Relaxed structures from a DFT study of interstitial Cr at the Frank partial of interstitial type in Si (Fd-3m)

They can include metastable forms and reference structures, such as a clean host or a free molecule. Learned potentials proposed many of the starting structures, and made any amorphous part.

The defect in the dipole's cell (CrSi624, charge +1, net moment 5 μB), relaxed in r2SCAN:
625
Lattice="20.0514 -20.3168 -0.0005 20.2121 20.3168 -0.0013 0 0 15.3992" pbc="T T T"
Si 25.357 -12.393 0.02
Si 18.648 -9.757 0.019
Si 14.12 -9.156 0.004
Si 20.897 -9.01 0.039
Si 14.134 -6.766 0.043
Si 25.556 6.796 0.043
Si 18.796 9.021 0.039
Si 25.578 9.189 0.003
Si 21.044 9.772 0.018
Si 14.338 12.397 0.021
Si 25.371 -10.051 0.059
Si 27.656 -9.524 0.103
Si 27.653 -7.142 0.119
Si 20.918 -6.66 0.079
Si 29.921 -6.575 0.133
Si 23.198 -5.975 0.099
Si 16.368 -5.896 0.067
Si 23.236 -3.599 0.139
Si 16.379 -3.517 0.118
Si 11.798 -2.81 0.12
Si 18.657 -2.738 0.128
Si 21.029 2.75 0.128
Si 23.307 3.536 0.117
Si 16.448 3.605 0.14
Si 23.324 5.916 0.065
Si 16.492 5.98 0.1
Si 9.776 6.561 0.132
Si 18.77 6.67 0.079
Si 12.04 7.141 0.119
Si 12.038 9.522 0.102
Si 14.322 10.054 0.058
Si 29.943 -4.183 0.186
Si 25.524 -2.896 0.167
Si 18.704 -0.366 0.192
Si 20.978 0.378 0.193
Si 14.162 2.895 0.167
Si 27.856 2.943 0.182
Si 9.757 4.165 0.176
Si 25.502 -0.473 0.273
Si 14.172 0.474 0.28
Si 11.912 -0.294 0.426
Si 27.762 0.277 0.435
Si 8.3 -1.337 1.472
Si 31.401 1.35 1.476
Si 6.013 -1.134 1.597
Si 33.687 1.145 1.61
Si 35.852 -1.949 1.74
Si 33.742 -1.117 1.662
Si 5.953 1.127 1.655
Si 3.844 1.957 1.739
Si 37.816 1.982 1.735
Si 22.09 18.35 1.732
Si 19.943 19.159 1.75
Si 19.749 -19.147 1.751
Si 17.564 -15.994 1.837
Si 6.386 -4.765 1.84
Si 8.503 -3.632 1.84
Si 31.19 3.647 1.836
Si 33.307 4.786 1.84
Si 22.131 16.009 1.835
Si 24.118 -16.061 1.869
Si 19.758 -15.202 1.855
Si 26.441 -13.252 1.945
Si 13.083 -13.204 1.87
Si 19.755 -12.871 1.898
Si 15.266 -12.229 1.889
Si 21.989 -12.144 1.919
Si 15.273 -9.871 1.926
Si 10.809 -9.569 1.892
Si 17.501 -9.017 1.947
Si 10.854 -7.191 1.888
Si 33.334 -4.737 1.9
Si 35.628 -4.248 1.869
Si 6.362 4.74 1.898
Si 28.841 7.22 1.89
Si 22.192 9.033 1.946
Si 28.886 9.6 1.891
Si 24.419 9.893 1.925
Si 17.706 12.154 1.918
Si 24.43 12.25 1.887
Si 19.939 12.884 1.897
Si 26.613 13.227 1.866
Si 13.253 13.254 1.945
Si 19.937 15.215 1.853
Si 28.739 -10.442 2.031
Si 22.009 -9.809 1.961
Si 24.285 -9.183 1.985
Si 31.003 -7.501 2.044
Si 24.305 -6.82 2.021
Si 17.516 -6.656 1.988
Si 26.586 -6.204 2.046
Si 12.976 -6.029 1.971
Si 19.779 -5.882 2.007
Si 12.965 -3.593 2.035
Si 19.808 -3.519 2.049
Si 15.225 -2.736 2.05
Si 19.879 3.531 2.049
Si 19.912 5.894 2.007
Si 26.712 6.069 1.976
Si 13.106 6.207 2.047
Si 22.174 6.672 1.988
Si 15.386 6.826 2.021
Si 8.693 7.496 2.042
Si 15.409 9.189 1.985
Si 17.683 9.819 1.96
Si 10.955 10.438 2.032
Si 26.621 -3.796 2.083
Si 28.901 -3.157 2.134
Si 22.096 -2.79 2.068
Si 22.118 -0.413 2.123
Si 17.566 0.422 2.124
Si 24.444 2.743 2.053
Si 17.591 2.798 2.067
Si 10.79 3.157 2.136
Si 26.687 3.635 2.1
Si 13.068 3.8 2.083
Si 15.3 -0.34 2.177
Si 24.385 0.347 2.178
Si 28.826 -0.716 2.429
Si 10.876 0.72 2.425
Si 8.825 -0.067 3.335
Si 30.872 0.079 3.337
Si 5.037 -1.925 3.544
Si 32.539 -1.59 3.579
Si 2.882 -1.157 3.647
Si 36.812 1.17 3.649
Si 7.152 1.597 3.575
Si 34.658 1.942 3.556
Si 20.76 -18.342 3.681
Si 36.847 -1.143 3.665
Si 2.846 1.155 3.664
Si 18.933 18.354 3.679
Si 20.833 -16 3.775
Si 23.049 -15.262 3.797
Si 16.468 -15.226 3.767
Si 16.432 -12.904 3.809
Si 23.079 -12.948 3.841
Si 18.645 -12.098 3.827
Si 11.955 -10.229 3.817
Si 9.706 -6.537 3.803
Si 5.182 -4.214 3.756
Si 9.726 -4.147 3.788
Si 32.248 -3.876 3.818
Si 7.444 3.882 3.82
Si 29.967 4.17 3.784
Si 34.511 4.232 3.755
Si 29.99 6.561 3.802
Si 32.124 7.724 3.796
Si 27.739 10.254 3.817
Si 21.05 12.112 3.825
Si 27.784 12.618 3.795
Si 23.262 12.922 3.807
Si 16.616 12.957 3.841
Si 23.226 15.244 3.765
Si 16.646 15.271 3.797
Si 18.862 16.012 3.774
Si 25.358 -12.392 3.87
Si 25.372 -10.049 3.908
Si 18.649 -9.757 3.868
Si 14.116 -9.163 3.854
Si 20.897 -9.01 3.889
Si 14.132 -6.771 3.892
Si 20.92 -6.659 3.928
Si 23.199 -5.972 3.949
Si 16.367 -5.898 3.917
Si 23.323 5.915 3.917
Si 16.492 5.98 3.949
Si 18.771 6.67 3.928
Si 25.554 6.798 3.899
Si 18.796 9.021 3.888
Si 25.577 9.189 3.854
Si 21.044 9.772 3.867
Si 14.321 10.054 3.908
Si 14.338 12.398 3.871
Si 27.657 -9.521 3.952
Si 27.653 -7.139 3.968
Si 29.917 -6.559 3.98
Si 29.937 -4.162 4.025
Si 23.24 -3.596 3.989
Si 16.379 -3.518 3.968
Si 25.527 -2.888 4.016
Si 11.797 -2.811 3.97
Si 18.657 -2.739 3.978
Si 18.706 -0.367 4.041
Si 20.981 0.377 4.041
Si 21.027 2.75 3.98
Si 27.903 2.822 3.987
Si 14.162 2.894 4.017
Si 23.303 3.534 3.974
Si 16.448 3.604 3.99
Si 9.756 4.165 4.026
Si 9.776 6.561 3.981
Si 12.04 7.141 3.969
Si 12.038 9.522 3.953
Si 25.517 -0.466 4.128
Si 14.171 0.473 4.129
Si 11.912 -0.294 4.275
Si 27.776 0.303 4.273
Si 8.3 -1.337 5.322
Si 31.391 1.355 5.322
Si 6.013 -1.134 5.447
Si 33.74 -1.115 5.508
Si 5.952 1.127 5.506
Si 33.678 1.147 5.455
Si 19.749 -19.147 5.601
Si 35.849 -1.947 5.589
Si 3.842 1.957 5.59
Si 37.815 1.981 5.584
Si 22.09 18.35 5.581
Si 19.944 19.159 5.599
Si 24.118 -16.061 5.719
Si 17.562 -15.994 5.685
Si 19.757 -15.202 5.704
Si 13.082 -13.205 5.717
Si 19.755 -12.871 5.747
Si 15.265 -12.229 5.737
Si 10.808 -9.571 5.741
Si 10.854 -7.192 5.737
Si 6.385 -4.764 5.69
Si 33.332 -4.734 5.746
Si 35.627 -4.247 5.718
Si 8.503 -3.632 5.689
Si 31.191 3.651 5.684
Si 6.362 4.74 5.748
Si 33.308 4.786 5.689
Si 28.838 7.216 5.736
Si 28.886 9.595 5.739
Si 24.429 12.251 5.737
Si 19.939 12.884 5.746
Si 26.612 13.227 5.715
Si 19.938 15.215 5.703
Si 22.131 16.009 5.684
Si 26.441 -13.251 5.794
Si 21.989 -12.144 5.769
Si 15.272 -9.872 5.775
Si 22.009 -9.809 5.81
Si 24.285 -9.183 5.835
Si 17.501 -9.017 5.796
Si 17.516 -6.656 5.838
Si 12.976 -6.03 5.82
Si 26.718 6.051 5.821
Si 22.173 6.671 5.838
Si 22.192 9.033 5.796
Si 15.409 9.189 5.835
Si 17.684 9.818 5.81
Si 24.418 9.894 5.775
Si 17.706 12.153 5.768
Si 13.252 13.257 5.794
Si 28.739 -10.441 5.88
Si 31.001 -7.495 5.888
Si 24.305 -6.82 5.87
Si 26.586 -6.203 5.895
Si 19.779 -5.882 5.856
Si 26.622 -3.796 5.93
Si 12.964 -3.594 5.885
Si 19.809 -3.519 5.898
Si 22.097 -2.789 5.916
Si 15.225 -2.736 5.899
Si 24.464 2.747 5.901
Si 17.59 2.798 5.918
Si 19.877 3.531 5.9
Si 26.722 3.612 5.891
Si 13.069 3.8 5.933
Si 19.911 5.894 5.857
Si 13.107 6.206 5.897
Si 15.386 6.826 5.871
Si 8.693 7.497 5.891
Si 10.954 10.442 5.88
Si 28.9 -3.153 5.982
Si 22.12 -0.412 5.973
Si 15.3 -0.341 6.026
Si 17.565 0.422 5.973
Si 24.386 0.351 6.025
Si 10.79 3.157 5.986
Si 28.814 -0.713 6.273
Si 10.876 0.719 6.275
Si 8.826 -0.067 7.184
Si 30.864 0.077 7.179
Si 5.036 -1.925 7.394
Si 32.536 -1.588 7.425
Si 7.153 1.597 7.425
Si 34.655 1.941 7.401
Si 20.757 -18.342 7.533
Si 2.881 -1.157 7.497
Si 36.848 -1.143 7.512
Si 2.843 1.155 7.515
Si 36.809 1.17 7.498
Si 18.933 18.354 7.529
Si 20.832 -16 7.624
Si 23.048 -15.262 7.647
Si 16.469 -15.226 7.616
Si 5.181 -4.214 7.606
Si 9.726 -4.148 7.637
Si 29.966 4.171 7.63
Si 34.513 4.231 7.603
Si 29.99 6.562 7.649
Si 32.124 7.724 7.643
Si 27.784 12.618 7.644
Si 23.226 15.244 7.615
Si 16.647 15.271 7.645
Si 18.862 16.012 7.623
Si 16.432 -12.905 7.657
Si 23.078 -12.949 7.691
Si 25.357 -12.393 7.72
Si 18.645 -12.098 7.676
Si 11.955 -10.228 7.666
Si 18.648 -9.758 7.717
Si 14.116 -9.163 7.703
Si 20.897 -9.01 7.738
Si 14.132 -6.771 7.742
Si 9.706 -6.538 7.652
Si 32.249 -3.875 7.667
Si 7.444 3.882 7.669
Si 25.556 6.794 7.738
Si 18.796 9.021 7.739
Si 25.578 9.187 7.701
Si 21.044 9.772 7.717
Si 27.738 10.254 7.663
Si 21.05 12.113 7.675
Si 14.338 12.397 7.718
Si 23.261 12.923 7.657
Si 16.616 12.957 7.69
Si 25.372 -10.05 7.757
Si 27.656 -9.522 7.801
Si 27.653 -7.14 7.816
Si 20.919 -6.659 7.778
Si 29.917 -6.563 7.827
Si 23.198 -5.973 7.798
Si 16.366 -5.899 7.766
Si 23.239 -3.597 7.838
Si 16.378 -3.519 7.817
Si 11.798 -2.811 7.819
Si 18.656 -2.739 7.827
Si 21.03 2.749 7.828
Si 27.901 2.822 7.817
Si 23.307 3.533 7.816
Si 16.448 3.604 7.84
Si 23.324 5.914 7.766
Si 16.492 5.98 7.799
Si 9.776 6.561 7.831
Si 18.77 6.67 7.779
Si 12.04 7.141 7.818
Si 12.038 9.522 7.8
Si 14.321 10.054 7.757
Si 29.937 -4.166 7.868
Si 25.525 -2.89 7.863
Si 18.703 -0.367 7.89
Si 20.977 0.377 7.888
Si 14.162 2.894 7.867
Si 9.757 4.165 7.876
Si 25.514 -0.468 7.976
Si 14.172 0.473 7.979
Si 11.912 -0.294 8.125
Si 27.773 0.301 8.121
Si 8.301 -1.337 9.171
Si 31.389 1.354 9.162
Si 6.013 -1.135 9.297
Si 33.676 1.145 9.301
Si 35.851 -1.948 9.437
Si 33.742 -1.117 9.351
Si 5.954 1.127 9.355
Si 3.844 1.957 9.439
Si 37.807 1.981 9.436
Si 22.089 18.35 9.432
Si 19.942 19.159 9.45
Si 19.744 -19.147 9.453
Si 17.562 -15.994 9.535
Si 6.386 -4.764 9.539
Si 8.503 -3.632 9.539
Si 31.196 3.652 9.526
Si 33.311 4.788 9.536
Si 22.131 16.009 9.535
Si 24.118 -16.061 9.569
Si 19.757 -15.203 9.554
Si 26.441 -13.252 9.644
Si 13.084 -13.202 9.563
Si 19.754 -12.872 9.597
Si 15.267 -12.228 9.586
Si 21.988 -12.145 9.619
Si 15.273 -9.871 9.624
Si 10.809 -9.569 9.589
Si 17.501 -9.018 9.645
Si 10.855 -7.191 9.586
Si 33.335 -4.737 9.591
Si 35.629 -4.248 9.566
Si 6.362 4.74 9.597
Si 28.84 7.222 9.58
Si 22.192 9.034 9.645
Si 28.886 9.601 9.587
Si 24.419 9.894 9.622
Si 17.706 12.154 9.618
Si 24.43 12.251 9.585
Si 19.939 12.884 9.596
Si 26.613 13.227 9.564
Si 13.253 13.254 9.642
Si 19.937 15.215 9.553
Si 28.739 -10.442 9.729
Si 22.008 -9.81 9.66
Si 24.284 -9.185 9.684
Si 31.003 -7.5 9.734
Si 24.304 -6.822 9.719
Si 17.516 -6.656 9.687
Si 26.585 -6.208 9.744
Si 12.977 -6.029 9.67
Si 19.778 -5.883 9.706
Si 12.965 -3.593 9.735
Si 19.807 -3.52 9.747
Si 15.225 -2.736 9.749
Si 19.878 3.531 9.748
Si 26.705 3.625 9.705
Si 19.912 5.894 9.707
Si 26.716 6.064 9.667
Si 13.106 6.207 9.746
Si 22.174 6.672 9.687
Si 15.386 6.826 9.721
Si 8.693 7.496 9.741
Si 15.409 9.189 9.684
Si 17.683 9.819 9.66
Si 10.955 10.438 9.728
Si 26.618 -3.801 9.777
Si 28.9 -3.167 9.825
Si 22.094 -2.791 9.764
Si 22.111 -0.414 9.82
Si 17.566 0.422 9.823
Si 24.454 2.744 9.75
Si 17.591 2.798 9.767
Si 10.79 3.157 9.835
Si 13.068 3.8 9.782
Si 15.3 -0.34 9.876
Si 24.374 0.347 9.866
Si 28.819 -0.73 10.112
Si 10.876 0.72 10.124
Si 8.826 -0.068 11.035
Si 30.872 0.055 11.006
Si 5.037 -1.925 11.244
Si 32.545 -1.601 11.269
Si 2.882 -1.158 11.347
Si 7.154 1.597 11.275
Si 34.644 1.943 11.251
Si 20.76 -18.342 11.38
Si 36.845 -1.143 11.362
Si 2.846 1.155 11.363
Si 36.801 1.17 11.352
Si 18.931 18.354 11.379
Si 20.832 -16 11.474
Si 23.049 -15.262 11.496
Si 16.47 -15.226 11.467
Si 16.431 -12.905 11.507
Si 23.078 -12.949 11.541
Si 18.644 -12.099 11.526
Si 11.96 -10.218 11.516
Si 9.707 -6.537 11.501
Si 5.182 -4.215 11.455
Si 9.726 -4.147 11.487
Si 32.254 -3.886 11.516
Si 7.444 3.882 11.519
Si 29.979 4.211 11.465
Si 34.512 4.234 11.452
Si 30 6.595 11.497
Si 32.135 7.738 11.492
Si 25.577 9.191 11.55
Si 27.739 10.256 11.513
Si 21.05 12.112 11.525
Si 27.784 12.62 11.493
Si 23.262 12.922 11.507
Si 16.615 12.958 11.541
Si 23.227 15.243 11.465
Si 16.646 15.272 11.496
Si 18.861 16.012 11.474
Si 25.357 -12.394 11.569
Si 25.371 -10.051 11.607
Si 18.647 -9.759 11.567
Si 14.12 -9.158 11.552
Si 20.895 -9.013 11.588
Si 14.134 -6.767 11.592
Si 20.916 -6.663 11.628
Si 23.194 -5.98 11.648
Si 16.368 -5.897 11.616
Si 27.889 2.893 11.635
Si 23.324 5.916 11.616
Si 16.492 5.98 11.649
Si 18.77 6.67 11.628
Si 25.555 6.8 11.587
Si 18.796 9.021 11.588
Si 21.044 9.772 11.567
Si 14.321 10.054 11.607
Si 14.338 12.396 11.568
Si 27.656 -9.525 11.651
Si 27.651 -7.143 11.665
Si 29.919 -6.576 11.674
Si 29.944 -4.183 11.705
Si 23.229 -3.606 11.687
Si 16.379 -3.517 11.667
Si 25.515 -2.908 11.711
Si 11.798 -2.81 11.669
Si 18.657 -2.738 11.677
Si 18.704 -0.366 11.741
Si 20.978 0.378 11.739
Si 21.029 2.75 11.678
Si 14.162 2.895 11.717
Si 23.306 3.536 11.667
Si 16.448 3.604 11.689
Si 9.756 4.165 11.726
Si 9.776 6.561 11.681
Si 12.04 7.141 11.668
Si 12.038 9.522 11.65
Si 25.469 -0.491 11.824
Si 14.172 0.474 11.829
Si 11.912 -0.294 11.975
Si 27.726 0.211 11.953
Si 8.301 -1.337 13.022
Si 31.405 1.332 12.988
Si 6.013 -1.135 13.147
Si 33.733 -1.119 13.202
Si 5.954 1.126 13.205
Si 33.697 1.146 13.171
Si 19.749 -19.147 13.3
Si 35.848 -1.944 13.288
Si 3.844 1.957 13.288
Si 37.815 1.981 13.282
Si 22.09 18.35 13.281
Si 19.943 19.159 13.299
Si 24.118 -16.061 13.419
Si 17.563 -15.994 13.386
Si 19.757 -15.203 13.404
Si 13.083 -13.196 13.417
Si 19.754 -12.872 13.447
Si 15.269 -12.227 13.437
Si 10.812 -9.565 13.44
Si 10.855 -7.188 13.437
Si 6.386 -4.765 13.39
Si 33.335 -4.741 13.445
Si 35.627 -4.246 13.417
Si 8.504 -3.633 13.389
Si 31.192 3.666 13.371
Si 6.362 4.74 13.447
Si 33.322 4.794 13.391
Si 28.847 7.233 13.433
Si 28.888 9.609 13.438
Si 24.43 12.25 13.436
Si 19.939 12.884 13.446
Si 26.613 13.226 13.415
Si 19.937 15.215 13.403
Si 22.131 16.009 13.384
Si 26.441 -13.252 13.494
Si 21.988 -12.145 13.469
Si 15.273 -9.869 13.475
Si 22.007 -9.811 13.51
Si 24.283 -9.188 13.535
Si 17.502 -9.017 13.496
Si 17.516 -6.655 13.538
Si 12.977 -6.028 13.52
Si 26.723 6.083 13.515
Si 22.173 6.672 13.537
Si 22.192 9.034 13.495
Si 15.409 9.189 13.534
Si 17.683 9.819 13.51
Si 24.419 9.893 13.474
Si 17.706 12.154 13.468
Si 13.254 13.251 13.493
Si 28.739 -10.442 13.58
Si 31.003 -7.5 13.588
Si 24.301 -6.825 13.57
Si 26.582 -6.216 13.595
Si 19.778 -5.883 13.556
Si 26.607 -3.81 13.63
Si 12.965 -3.592 13.585
Si 19.807 -3.519 13.598
Si 22.095 -2.79 13.616
Si 15.225 -2.735 13.599
Si 24.459 2.748 13.598
Si 17.59 2.798 13.617
Si 19.878 3.531 13.598
Si 26.707 3.648 13.582
Si 13.069 3.8 13.632
Si 19.912 5.894 13.556
Si 13.106 6.207 13.596
Si 15.386 6.826 13.571
Si 8.693 7.496 13.591
Si 10.955 10.439 13.579
Si 28.901 -3.235 13.677
Si 22.112 -0.412 13.673
Si 15.3 -0.34 13.726
Si 17.566 0.422 13.673
Si 24.376 0.351 13.727
Cr 28.947 1.729 13.694
Si 10.79 3.157 13.685
Si 28.804 -0.828 14.02
Si 10.876 0.72 13.974
Si 8.826 -0.068 14.884
Si 30.869 0.061 14.892
Si 5.037 -1.925 15.093
Si 32.554 -1.603 15.129
Si 7.153 1.597 15.124
Si 34.663 1.947 15.114
Si 20.76 -18.342 15.23
Si 2.882 -1.158 15.197
Si 36.846 -1.144 15.213
Si 2.845 1.155 15.213
Si 36.816 1.169 15.197
Si 18.932 18.354 15.228
Si 20.832 -16 15.324
Si 23.049 -15.262 15.346
Si 16.472 -15.224 15.317
Si 5.182 -4.215 15.305
Si 9.726 -4.147 15.337
Si 29.978 4.213 15.339
Si 34.515 4.237 15.309
Si 30.001 6.598 15.35
Si 32.136 7.741 15.347
Si 27.784 12.619 15.345
Si 23.226 15.243 15.315
Si 16.646 15.272 15.345
Si 18.861 16.012 15.323
Si 16.433 -12.903 15.359
Si 23.078 -12.949 15.391
Si 18.645 -12.098 15.376
Si 11.96 -10.216 15.367
Si 9.707 -6.537 15.352
Si 32.252 -3.886 15.368
Si 7.444 3.882 15.369
Si 27.739 10.255 15.366
Si 21.05 12.113 15.375
Si 23.262 12.922 15.357
Si 16.615 12.958 15.39
